Relaxed structures from a DFT study of Ag on Pt's site at the 1/2⟨110⟩ 60° dislocation in Pt (Fm-3m)

They can include metastable forms and reference structures, such as a clean host or a free molecule. Learned potentials proposed many of the starting structures, and made any amorphous part.

The defect in the dipole's cell (AgPt629), relaxed in PBEsol with the first 426 atoms held:
630
Lattice="42.2779 0 -0.6929 1.1936 27.1104 0.6847 0 0 8.3149" pbc="T T T"
Pt 24.826 0.915 -0.37
Pt 19.886 1.14 -0.294
Pt 26.504 3.087 -0.287
Pt 14.929 1.365 -0.198
Pt 28.166 5.28 -0.194
Pt 23.306 5.441 -0.23
Pt 25.012 7.633 -0.173
Pt 39.349 7.726 -0.17
Pt 31.406 2.979 -0.138
Pt 41.211 3.319 -0.053
Pt 33.006 5.25 -0.098
Pt 37.839 5.403 -0.083
Pt 29.799 7.508 -0.136
Pt 34.577 7.553 -0.115
Pt 26.667 9.852 -0.117
Pt 36.293 3.096 -0.031
Pt 23.578 12.271 -0.046
Pt 20.491 14.74 0.061
Pt 22.11 16.962 0.119
Pt 6.497 8.136 0.16
Pt 23.827 19.183 0.162
Pt 19.104 19.406 0.208
Pt 20.867 21.591 0.25
Pt 3.283 10.302 0.276
Pt 22.611 23.738 0.27
Pt 24.325 25.874 0.278
Pt 1.832 7.935 0.397
Pt 19.376 26.111 0.375
Pt 3.902 3.552 0.641
Pt 0.425 5.613 0.55
Pt 2.385 1.282 0.67
Pt 5.384 5.79 0.67
Pt 7.409 1.505 0.841
Pt 27.291 0.828 1.023
Pt 22.359 1.022 1.047
Pt 17.409 1.259 1.143
Pt 24.053 3.176 1.091
Pt 12.444 1.446 1.191
Pt 28.954 3.017 1.151
Pt 19.124 3.394 1.151
Pt 9.064 3.68 1.159
Pt 30.59 5.237 1.244
Pt 25.738 5.352 1.16
Pt 20.866 5.542 1.173
Pt 15.929 5.752 1.247
Pt 27.405 7.556 1.227
Pt 22.625 7.728 1.214
Pt 41.734 7.829 1.162
Pt 14.135 3.605 1.255
Pt 35.419 5.313 1.308
Pt 40.266 5.507 1.277
Pt 10.762 5.854 1.346
Pt 32.19 7.507 1.269
Pt 36.963 7.631 1.253
Pt 17.899 7.949 1.26
Pt 13.284 8.148 1.343
Pt 29.034 9.793 1.27
Pt 24.306 9.941 1.27
Pt 19.616 10.17 1.302
Pt 25.925 12.167 1.324
Pt 42.171 1.156 1.377
Pt 38.747 3.204 1.353
Pt 8.763 8.133 1.436
Pt 14.958 10.408 1.369
Pt 21.236 12.392 1.36
Pt 16.558 12.638 1.411
Pt 22.828 14.614 1.423
Pt 2.049 26.11 1.411
Pt 7.009 26.345 1.436
Pt 10.299 10.499 1.458
Pt 11.866 12.784 1.473
Pt 18.149 14.861 1.467
Pt 13.451 15.044 1.499
Pt 8.742 15.061 1.545
Pt 19.773 17.083 1.526
Pt 15.062 17.283 1.539
Pt 10.327 17.362 1.539
Pt 7.154 19.589 1.536
Pt 3.893 21.74 1.505
Pt 8.726 21.892 1.52
Pt 5.439 24.047 1.453
Pt 5.625 10.413 1.583
Pt 7.17 12.741 1.56
Pt 4.032 14.919 1.631
Pt 5.595 17.263 1.58
Pt 21.477 19.298 1.577
Pt 16.719 19.502 1.596
Pt 11.931 19.631 1.558
Pt 23.322 21.483 1.603
Pt 13.566 21.857 1.617
Pt 25.098 23.625 1.606
Pt 10.327 24.161 1.561
Pt 4.186 8.041 1.68
Pt 0.937 10.184 1.742
Pt 2.468 12.557 1.679
Pt 18.426 21.693 1.653
Pt 20.14 23.853 1.695
Pt 15.229 24.049 1.711
Pt 21.849 25.993 1.715
Pt 11.971 26.372 1.709
Pt 16.908 26.219 1.792
Pt 2.878 5.714 1.933
Pt 1.406 3.435 2.005
Pt 4.893 1.414 2.082
Pt 6.46 3.672 2.175
Pt 24.826 0.915 2.402
Pt 19.886 1.14 2.478
Pt 9.943 1.492 2.474
Pt 26.504 3.087 2.484
Pt 21.594 3.28 2.498
Pt 23.306 5.441 2.541
Pt 14.929 1.365 2.573
Pt 31.406 2.979 2.634
Pt 16.637 3.508 2.587
Pt 28.166 5.28 2.577
Pt 18.411 5.65 2.59
Pt 8.079 5.824 2.644
Pt 29.799 7.508 2.636
Pt 25.012 7.633 2.599
Pt 39.349 7.726 2.602
Pt 20.252 7.835 2.617
Pt 36.293 3.096 2.741
Pt 41.211 3.319 2.719
Pt 11.615 3.668 2.662
Pt 33.006 5.25 2.674
Pt 37.839 5.403 2.688
Pt 13.394 5.828 2.683
Pt 34.577 7.553 2.657
Pt 15.576 8.061 2.684
Pt 26.667 9.852 2.654
Pt 21.955 10.049 2.667
Pt 17.285 10.295 2.717
Pt 23.578 12.271 2.726
Pt 11.017 8.177 2.773
Pt 12.629 10.482 2.798
Pt 18.898 12.518 2.77
Pt 14.214 12.732 2.826
Pt 20.491 14.74 2.833
Pt 2.986 23.939 2.84
Pt 4.534 26.236 2.789
Pt 6.497 8.136 2.932
Pt 7.97 10.47 2.898
Pt 9.519 12.784 2.899
Pt 15.803 14.967 2.87
Pt 11.096 15.078 2.904
Pt 22.11 16.962 2.891
Pt 17.423 17.193 2.923
Pt 7.96 17.331 2.938
Pt 12.695 17.344 2.923
Pt 23.827 19.183 2.934
Pt 4.767 19.512 2.939
Pt 9.541 19.634 2.925
Pt 6.312 21.83 2.886
Pt 11.142 21.902 2.95
Pt 7.883 24.131 2.87
Pt 9.486 26.403 2.935
Pt 3.283 10.302 3.048
Pt 4.817 12.664 3.001
Pt 6.387 15.004 2.968
Pt 19.104 19.406 2.98
Pt 14.325 19.58 2.967
Pt 20.867 21.591 3.021
Pt 15.994 21.783 3.035
Pt 22.611 23.738 3.042
Pt 12.779 24.121 3.044
Pt 24.325 25.874 3.05
Pt 17.681 23.958 3.103
Pt 19.376 26.111 3.147
Pt 1.832 7.935 3.169
Pt 14.443 26.308 3.173
Pt 0.425 5.613 3.322
Pt 2.385 1.282 3.441
Pt 3.902 3.552 3.412
Pt 5.385 5.79 3.442
Pt 7.409 1.505 3.613
Pt 27.291 0.828 3.794
Pt 22.359 1.022 3.818
Pt 17.409 1.259 3.915
Pt 28.954 3.017 3.923
Pt 24.053 3.176 3.863
Pt 19.124 3.394 3.923
Pt 9.064 3.68 3.931
Pt 25.738 5.352 3.931
Pt 20.866 5.543 3.944
Pt 41.734 7.829 3.933
Pt 12.444 1.446 3.963
Pt 14.135 3.605 4.027
Pt 30.59 5.237 4.016
Pt 40.266 5.507 4.048
Pt 15.929 5.752 4.018
Pt 32.19 7.507 4.04
Pt 27.405 7.556 3.998
Pt 36.963 7.631 4.025
Pt 22.625 7.728 3.986
Pt 17.9 7.949 4.032
Pt 29.034 9.793 4.042
Pt 24.306 9.941 4.042
Pt 42.171 1.156 4.149
Pt 38.747 3.204 4.125
Pt 35.419 5.313 4.079
Pt 10.763 5.854 4.118
Pt 13.284 8.148 4.114
Pt 19.616 10.17 4.074
Pt 14.958 10.408 4.14
Pt 25.925 12.167 4.095
Pt 21.236 12.392 4.132
Pt 8.763 8.133 4.208
Pt 10.299 10.499 4.23
Pt 16.558 12.638 4.183
Pt 11.866 12.784 4.245
Pt 22.828 14.614 4.195
Pt 18.149 14.861 4.239
Pt 5.439 24.047 4.225
Pt 2.049 26.11 4.182
Pt 7.009 26.345 4.208
Pt 7.17 12.741 4.331
Pt 13.451 15.044 4.271
Pt 8.742 15.061 4.316
Pt 19.773 17.083 4.298
Pt 15.062 17.283 4.311
Pt 10.327 17.362 4.311
Pt 21.477 19.298 4.349
Pt 7.153 19.589 4.308
Pt 11.931 19.631 4.33
Pt 3.893 21.74 4.277
Pt 8.726 21.892 4.292
Pt 10.327 24.161 4.332
Pt 5.625 10.413 4.355
Pt 2.468 12.557 4.45
Pt 4.032 14.919 4.403
Pt 5.595 17.263 4.352
Pt 16.719 19.502 4.367
Pt 23.322 21.483 4.375
Pt 18.426 21.693 4.425
Pt 13.566 21.857 4.389
Pt 25.097 23.625 4.377
Pt 4.186 8.041 4.452
Pt 0.937 10.184 4.514
Pt 20.14 23.853 4.467
Pt 15.229 24.049 4.482
Pt 21.849 25.992 4.487
Pt 11.971 26.372 4.48
Pt 16.908 26.219 4.564
Pt 2.878 5.714 4.705
Pt 1.406 3.435 4.777
Pt 4.894 1.414 4.854
Pt 6.46 3.672 4.947
Pt 24.826 0.915 5.174
Pt 19.886 1.14 5.25
Pt 9.943 1.492 5.246
Pt 14.929 1.365 5.345
Pt 26.504 3.087 5.256
Pt 21.594 3.28 5.27
Pt 28.166 5.28 5.349
Pt 23.306 5.441 5.313
Pt 31.406 2.979 5.406
Pt 16.638 3.508 5.359
Pt 11.615 3.668 5.433
Pt 33.006 5.25 5.445
Pt 18.412 5.65 5.362
Pt 8.079 5.824 5.416
Pt 29.799 7.508 5.408
Pt 25.012 7.633 5.37
Pt 34.577 7.553 5.428
Pt 39.349 7.726 5.373
Pt 20.252 7.835 5.389
Pt 26.667 9.852 5.426
Pt 21.955 10.049 5.439
Pt 36.293 3.096 5.513
Pt 41.211 3.319 5.491
Pt 37.839 5.403 5.46
Pt 13.394 5.828 5.455
Pt 15.576 8.061 5.456
Pt 11.017 8.177 5.545
Pt 17.285 10.295 5.489
Pt 23.578 12.271 5.498
Pt 18.898 12.518 5.542
Pt 12.629 10.482 5.569
Pt 14.214 12.732 5.597
Pt 20.491 14.74 5.604
Pt 15.803 14.967 5.641
Pt 2.986 23.939 5.612
Pt 7.883 24.131 5.642
Pt 4.534 26.236 5.56
Pt 6.497 8.136 5.703
Pt 7.97 10.47 5.67
Pt 9.519 12.784 5.67
Pt 6.387 15.004 5.739
Pt 11.096 15.078 5.675
Pt 22.11 16.962 5.663
Pt 17.423 17.193 5.695
Pt 7.96 17.331 5.71
Pt 12.695 17.344 5.695
Pt 23.827 19.183 5.705
Pt 4.767 19.512 5.711
Pt 9.541 19.634 5.697
Pt 14.325 19.58 5.739
Pt 6.312 21.83 5.658
Pt 11.142 21.902 5.722
Pt 9.486 26.403 5.706
Pt 3.283 10.302 5.819
Pt 4.817 12.664 5.772
Pt 19.104 19.406 5.751
Pt 20.867 21.591 5.793
Pt 15.994 21.783 5.807
Pt 22.61 23.738 5.813
Pt 12.779 24.121 5.815
Pt 24.325 25.874 5.822
Pt 1.832 7.935 5.94
Pt 17.68 23.958 5.875
Pt 19.376 26.111 5.919
Pt 14.443 26.308 5.944
Pt 0.425 5.613 6.093
Pt 2.385 1.282 6.213
Pt 3.902 3.552 6.184
Pt 5.385 5.79 6.213
Pt 7.409 1.505 6.384
Pt 27.291 0.828 6.566
Pt 22.359 1.022 6.59
Pt 24.053 3.176 6.634
Pt 17.409 1.259 6.687
Pt 12.444 1.446 6.735
Pt 28.954 3.017 6.695
Pt 19.124 3.394 6.695
Pt 9.064 3.68 6.702
Pt 25.738 5.352 6.703
Pt 20.866 5.543 6.716
Pt 41.734 7.829 6.705
Pt 14.135 3.605 6.798
Pt 30.59 5.237 6.788
Pt 40.266 5.507 6.82
Pt 15.929 5.752 6.79
Pt 32.19 7.507 6.812
Pt 27.405 7.556 6.77
Pt 36.963 7.631 6.797
Pt 22.625 7.728 6.758
Pt 17.9 7.949 6.803
Pt 29.034 9.793 6.814
Pt 24.306 9.941 6.814
Pt 19.616 10.17 6.846
Pt 42.171 1.156 6.921
Pt 38.747 3.204 6.897
Pt 35.419 5.313 6.851
Pt 10.762 5.854 6.889
Pt 13.284 8.148 6.886
Pt 14.958 10.408 6.912
Pt 25.925 12.167 6.867
Pt 21.236 12.392 6.904
Pt 8.763 8.133 6.98
Pt 10.299 10.499 7.002
Pt 16.558 12.638 6.954
Pt 11.866 12.784 7.017
Pt 22.828 14.614 6.966
Pt 18.149 14.861 7.011
Pt 13.451 15.044 7.042
Pt 3.893 21.74 7.048
Pt 5.439 24.047 6.996
Pt 2.049 26.11 6.954
Pt 7.009 26.345 6.979
Pt 5.625 10.413 7.126
Pt 7.17 12.741 7.103
Pt 8.742 15.061 7.088
Pt 19.773 17.083 7.07
Pt 5.595 17.263 7.123
Pt 15.062 17.283 7.083
Pt 10.327 17.362 7.083
Pt 21.477 19.298 7.12
Pt 16.719 19.502 7.139
Pt 7.153 19.589 7.08
Pt 11.931 19.631 7.101
Pt 23.322 21.483 7.147
Pt 8.726 21.892 7.063
Pt 25.097 23.625 7.149
Pt 10.327 24.161 7.104
Pt 4.186 8.041 7.224
Pt 2.468 12.557 7.222
Pt 4.032 14.919 7.174
Pt 18.426 21.693 7.196
Pt 13.566 21.857 7.16
Pt 20.14 23.853 7.239
Pt 0.937 10.184 7.286
Pt 15.229 24.049 7.254
Pt 21.849 25.992 7.259
Pt 16.908 26.219 7.336
Pt 11.971 26.372 7.252
Pt 1.406 3.435 7.549
Pt 2.878 5.714 7.477
Pt 4.893 1.414 7.625
Pt 6.46 3.672 7.718
Pt 9.943 1.492 8.018
Pt 21.594 3.28 8.042
Pt 16.637 3.508 8.131
Pt 18.411 5.65 8.134
Pt 11.615 3.668 8.205
Pt 8.079 5.824 8.187
Pt 13.393 5.828 8.227
Pt 20.252 7.835 8.16
Pt 15.576 8.061 8.227
Pt 21.955 10.049 8.211
Pt 11.017 8.177 8.317
Pt 17.285 10.295 8.261
Pt 12.629 10.482 8.341
Pt 18.898 12.518 8.314
Pt 4.533 26.236 8.332
Pt 7.97 10.47 8.442
Pt 14.214 12.732 8.369
Pt 9.519 12.784 8.442
Pt 15.803 14.967 8.413
Pt 11.096 15.078 8.447
Pt 6.312 21.83 8.429
Pt 2.986 23.939 8.384
Pt 7.883 24.131 8.414
Pt 4.817 12.664 8.544
Pt 6.387 15.004 8.511
Pt 17.423 17.193 8.467
Pt 7.96 17.331 8.482
Pt 12.695 17.344 8.467
Pt 4.767 19.512 8.483
Pt 9.541 19.634 8.468
Pt 14.325 19.58 8.511
Pt 11.142 21.902 8.493
Pt 9.485 26.403 8.478
Pt 15.994 21.783 8.578
Pt 17.68 23.958 8.647
Pt 12.779 24.121 8.587
Pt 14.443 26.308 8.716
Pt 29.761 0.768 -0.29
Pt 40.86 10.073 -0.263
Pt 42.399 12.441 -0.334
Pt 39.259 14.585 -0.255
Pt 36.133 9.88 -0.158
Pt 37.696 12.223 -0.209
Pt 36.102 16.73 -0.153
Pt 31.402 9.777 -0.116
Pt 28.277 12.093 -0.076
Pt 32.987 12.08 -0.119
Pt 34.558 14.408 -0.133
Pt 34.722 0.798 -0.033
Pt 39.682 1.031 0.01
Pt 29.862 14.354 -0.047
Pt 25.169 14.496 0.012
Pt 31.433 16.641 -0.029
Pt 32.954 19.009 0.025
Pt 26.769 16.726 0.058
Pt 28.439 18.987 0.089
Pt 30.951 21.282 0.101
Pt 25.804 21.381 0.179
Pt 27.598 23.531 0.177
Pt 29.289 25.691 0.239
Pt 32.657 23.468 0.273
Pt 34.313 25.646 0.538
Pt 36.291 21.344 0.619
Pt 37.809 23.583 0.735
Pt 39.339 25.856 0.737
Pt 41.296 21.533 0.849
Pt 42.794 23.824 0.775
Pt 39.916 19.204 1.019
Pt 40.049 12.326 1.117
Pt 41.608 14.699 1.063
Pt 38.446 16.831 1.15
Pt 32.245 0.745 1.241
Pt 38.498 9.967 1.183
Pt 35.34 12.137 1.228
Pt 36.912 14.463 1.202
Pt 33.85 3.012 1.318
Pt 33.769 9.812 1.256
Pt 30.632 12.061 1.291
Pt 32.211 14.359 1.299
Pt 33.76 16.676 1.303
Pt 35.238 18.997 1.284
Pt 37.199 0.906 1.396
Pt 27.514 14.403 1.37
Pt 29.098 16.653 1.402
Pt 24.441 16.838 1.477
Pt 30.693 18.961 1.451
Pt 26.151 19.072 1.518
Pt 28.341 21.308 1.523
Pt 2.381 19.42 1.586
Pt 33.648 21.307 1.557
Pt 30.116 23.472 1.551
Pt 26.805 25.77 1.625
Pt 0.871 17.07 1.682
Pt 31.789 25.651 1.718
Pt 35.257 23.481 1.936
Pt 36.835 25.729 2.077
Pt 41.835 25.985 2.118
Pt 38.833 21.424 2.209
Pt 40.314 23.704 2.168
Pt 42.279 19.316 2.327
Pt 42.398 12.441 2.438
Pt 40.796 16.952 2.45
Pt 29.761 0.768 2.481
Pt 40.86 10.072 2.508
Pt 39.262 14.58 2.517
Pt 37.553 19.09 2.512
Pt 36.132 9.876 2.615
Pt 37.697 12.212 2.565
Pt 34.558 14.404 2.64
Pt 36.106 16.725 2.62
Pt 34.724 0.8 2.738
Pt 31.402 9.779 2.655
Pt 28.278 12.093 2.695
Pt 32.986 12.083 2.652
Pt 29.863 14.354 2.724
Pt 31.429 16.64 2.746
Pt 39.684 1.032 2.781
Pt 25.169 14.495 2.783
Pt 26.767 16.725 2.829
Pt 32.967 19.003 2.779
Pt 28.438 18.988 2.868
Pt 30.989 21.288 2.869
Pt 1.463 21.64 2.908
Pt 27.602 23.531 2.949
Pt 3.231 17.174 3.009
Pt 25.809 21.383 2.951
Pt 32.679 23.459 3.036
Pt 29.29 25.692 3.011
Pt 1.679 14.814 3.077
Pt 34.318 25.649 3.307
Pt 36.31 21.354 3.399
Pt 37.82 23.588 3.507
Pt 42.796 23.825 3.546
Pt 39.345 25.859 3.509
Pt 41.302 21.532 3.622
Pt 41.608 14.7 3.836
Pt 39.913 19.205 3.779
Pt 40.049 12.326 3.89
Pt 38.447 16.835 3.922
Pt 32.247 0.745 4.013
Pt 33.768 9.812 4.028
Pt 38.498 9.968 3.955
Pt 35.34 12.139 4.001
Pt 36.913 14.469 3.965
Pt 35.244 19.008 4.048
Pt 33.85 3.013 4.089
Pt 30.632 12.061 4.064
Pt 27.514 14.403 4.142
Pt 32.211 14.36 4.072
Pt 33.761 16.681 4.082
Pt 37.201 0.908 4.168
Pt 29.098 16.654 4.176
Pt 24.44 16.838 4.249
Pt 30.7 18.964 4.207
Pt 26.15 19.072 4.286
Pt 28.353 21.31 4.296
Pt 33.668 21.307 4.343
Pt 30.125 23.473 4.32
Pt 2.38 19.42 4.356
Pt 26.805 25.77 4.397
Pt 0.872 17.07 4.454
Pt 31.791 25.655 4.484
Pt 35.258 23.493 4.707
Pt 36.838 25.733 4.847
Pt 40.326 23.708 4.938
Pt 41.842 25.988 4.89
Pt 38.842 21.429 4.981
Pt 42.277 19.316 5.102
Pt 42.399 12.441 5.21
Pt 40.794 16.959 5.222
Pt 29.761 0.769 5.253
Pt 40.86 10.073 5.28
Pt 37.696 12.224 5.338
Pt 39.26 14.585 5.289
Pt 37.56 19.102 5.275
Pt 31.402 9.777 5.426
Pt 36.133 9.88 5.386
Pt 32.987 12.081 5.422
Pt 34.559 14.411 5.412
Pt 36.104 16.743 5.39
Pt 34.725 0.8 5.511
Pt 28.277 12.092 5.467
Pt 29.862 14.354 5.495
Pt 31.433 16.641 5.519
Pt 32.96 19.002 5.546
Pt 39.682 1.03 5.553
Pt 25.169 14.496 5.555
Pt 26.769 16.726 5.601
Pt 28.439 18.988 5.639
Pt 30.982 21.284 5.64
Pt 25.808 21.382 5.721
Pt 1.464 21.639 5.68
Pt 27.601 23.532 5.719
Pt 1.679 14.814 5.849
Pt 3.231 17.174 5.78
Pt 32.669 23.477 5.798
Pt 29.292 25.692 5.781
Pt 34.32 25.651 6.082
Pt 36.319 21.4 6.15
Pt 37.838 23.606 6.281
Pt 42.797 23.824 6.318
Pt 39.349 25.861 6.281
Pt 41.299 21.531 6.395
Pt 41.607 14.702 6.607
Pt 39.9 19.209 6.557
Pt 38.498 9.97 6.726
Pt 40.05 12.329 6.661
Pt 36.909 14.488 6.739
Pt 38.443 16.843 6.692
Pt 32.246 0.744 6.785
Pt 33.769 9.812 6.799
Pt 30.631 12.058 6.835
Pt 35.341 12.144 6.772
Pt 32.205 14.346 6.843
Ag 35.244 19.059 6.832
Pt 37.198 0.905 6.94
Pt 33.85 3.012 6.861
Pt 27.514 14.403 6.913
Pt 29.1 16.654 6.947
Pt 33.761 16.677 6.851
Pt 24.441 16.838 7.021
Pt 30.712 18.959 6.982
Pt 26.148 19.072 7.059
Pt 2.382 19.419 7.129
Pt 28.34 21.31 7.065
Pt 33.568 21.326 7.103
Pt 30.119 23.473 7.09
Pt 0.871 17.069 7.226
Pt 26.805 25.77 7.168
Pt 31.788 25.654 7.259
Pt 35.241 23.474 7.484
Pt 36.829 25.727 7.621
Pt 40.318 23.703 7.713
Pt 41.838 25.986 7.663
Pt 38.824 21.426 7.753
Pt 42.278 19.317 7.87
Pt 40.794 16.958 7.992
Pt 37.566 19.085 8.064
Pt 1.463 21.639 8.452
Pt 1.679 14.814 8.62
Pt 3.231 17.174 8.552
